Relaxed structures: In0.4375Ga0.5625Sb/InSb on In0.8125Al0.1875Sb(001)

Each layer is strained to the substrate's lattice, and an alloy is one quasirandom cell.

Bulk In0.4375Ga0.5625Sb, strained in its (001) plane (9 Ga, 7 In and 16 Sb atoms), relaxed in r2SCAN+rVV10:
32
Lattice="9.1344 0 0 0 9.1344 0 0 0 12.2487" pbc="T T T"
Ga 4.608 4.598 0.825
In 9.101 4.603 0.808
Ga 4.608 9.095 0.833
In 9.103 9.095 0.809
Sb 2.385 4.67 2.293
Sb 2.372 9.03 2.318
Sb 6.769 0 2.425
Sb 6.753 4.566 2.402
In 2.325 2.298 3.85
Ga 2.335 6.835 3.84
Ga 6.795 2.299 3.868
Ga 6.804 6.835 3.855
Sb 0.003 6.772 5.233
Sb 9.029 2.375 5.335
Sb 4.568 6.848 5.357
Sb 4.662 2.28 5.459
Ga 4.593 4.598 6.843
Ga 9.092 4.609 6.823
Ga 4.604 9.097 6.847
In 9.104 9.107 6.845
Sb 2.286 4.568 8.234
Sb 2.392 0.002 8.317
Sb 6.831 4.669 8.343
Sb 6.747 9.035 8.424
In 2.349 2.307 9.929
In 6.795 2.305 9.933
In 2.337 6.83 9.924
Ga 6.792 6.833 9.924
Sb 9.029 6.85 11.366
Sb 0.006 2.282 11.479
Sb 4.67 6.834 11.563
Sb 4.572 2.291 11.676

A superlattice of the two layers (14 Ga, 34 In and 48 Sb atoms), relaxed in r2SCAN:
96
Lattice="9.1344 0 0 0 9.1344 0 0 0 38.1754" pbc="T T T"
Ga 4.589 4.584 0.748
In 9.114 4.583 0.767
Ga 4.589 9.112 0.79
In 9.115 9.116 0.774
Sb 2.391 4.649 2.26
Sb 6.743 4.565 2.333
Sb 2.372 9.051 2.298
Sb 6.764 0.002 2.369
In 2.329 2.3 3.839
Ga 6.79 2.301 3.819
Ga 2.338 6.832 3.795
Ga 6.799 6.834 3.802
Sb 0 6.771 5.188
Sb 9.02 2.377 5.3
Sb 4.57 6.848 5.318
Sb 4.671 2.282 5.432
Ga 4.597 4.601 6.813
Ga 9.09 4.612 6.787
Ga 4.609 9.096 6.817
In 9.102 9.106 6.809
Sb 2.286 4.57 8.2
Sb 2.393 0.003 8.287
Sb 6.833 4.672 8.312
Sb 6.748 9.036 8.397
In 2.352 2.312 9.9
In 6.797 2.309 9.906
In 2.338 6.828 9.895
Ga 6.793 6.831 9.895
Sb 9.03 6.848 11.335
Sb 0.008 2.284 11.452
Sb 4.672 6.827 11.535
Sb 4.575 2.301 11.654
In 9.101 4.606 13.03
Ga 4.61 9.093 13.042
In 9.102 9.093 13.024
Ga 4.609 4.603 13.072
Sb 2.371 4.678 14.532
Sb 2.377 9.022 14.519
Sb 6.77 4.57 14.65
Sb 6.765 9.13 14.636
In 2.311 2.281 16.048
Ga 6.805 2.28 16.093
Ga 2.323 6.852 16.075
Ga 6.815 6.852 16.098
Sb 0.006 6.855 17.495
Sb 4.644 2.281 17.645
Sb 9.042 2.279 17.561
Sb 4.563 6.851 17.576
In 9.119 4.587 19.196
In 9.119 9.115 19.196
In 4.579 4.587 19.255
In 4.579 9.113 19.258
Sb 2.265 0 20.86
Sb 2.267 4.567 20.859
Sb 6.865 4.585 20.89
Sb 6.866 9.116 20.891
In 2.275 2.283 22.515
In 6.858 2.283 22.518
In 2.274 6.851 22.518
In 6.858 6.851 22.553
Sb 0 2.283 24.177
Sb 4.566 2.283 24.162
Sb 0.008 6.851 24.19
Sb 4.557 6.851 24.175
In 0.003 0.003 25.831
In 4.564 0.003 25.824
In 0.003 4.564 25.83
In 4.564 4.564 25.823
Sb 2.283 0.001 27.48
Sb 6.851 0 27.476
Sb 2.283 4.566 27.479
Sb 6.851 4.567 27.475
In 2.28 2.284 29.129
In 6.855 2.284 29.129
In 2.28 6.85 29.13
In 6.855 6.85 29.13
Sb 0.002 2.285 30.791
Sb 4.566 2.284 30.767
Sb 0.001 6.849 30.795
Sb 4.567 6.85 30.773
In 0.003 0.003 32.449
In 4.566 0.003 32.414
In 4.566 4.563 32.418
In 0.003 4.564 32.456
Sb 2.305 0.004 34.09
Sb 6.832 0.012 34.077
Sb 2.307 4.563 34.098
Sb 6.83 4.554 34.085
In 2.332 6.854 35.743
In 6.807 6.854 35.707
In 2.332 2.279 35.758
In 6.805 2.279 35.756
Sb 0.001 2.28 37.333
Sb 9.119 6.852 37.292
Sb 4.569 2.273 37.502
Sb 4.591 6.858 37.461
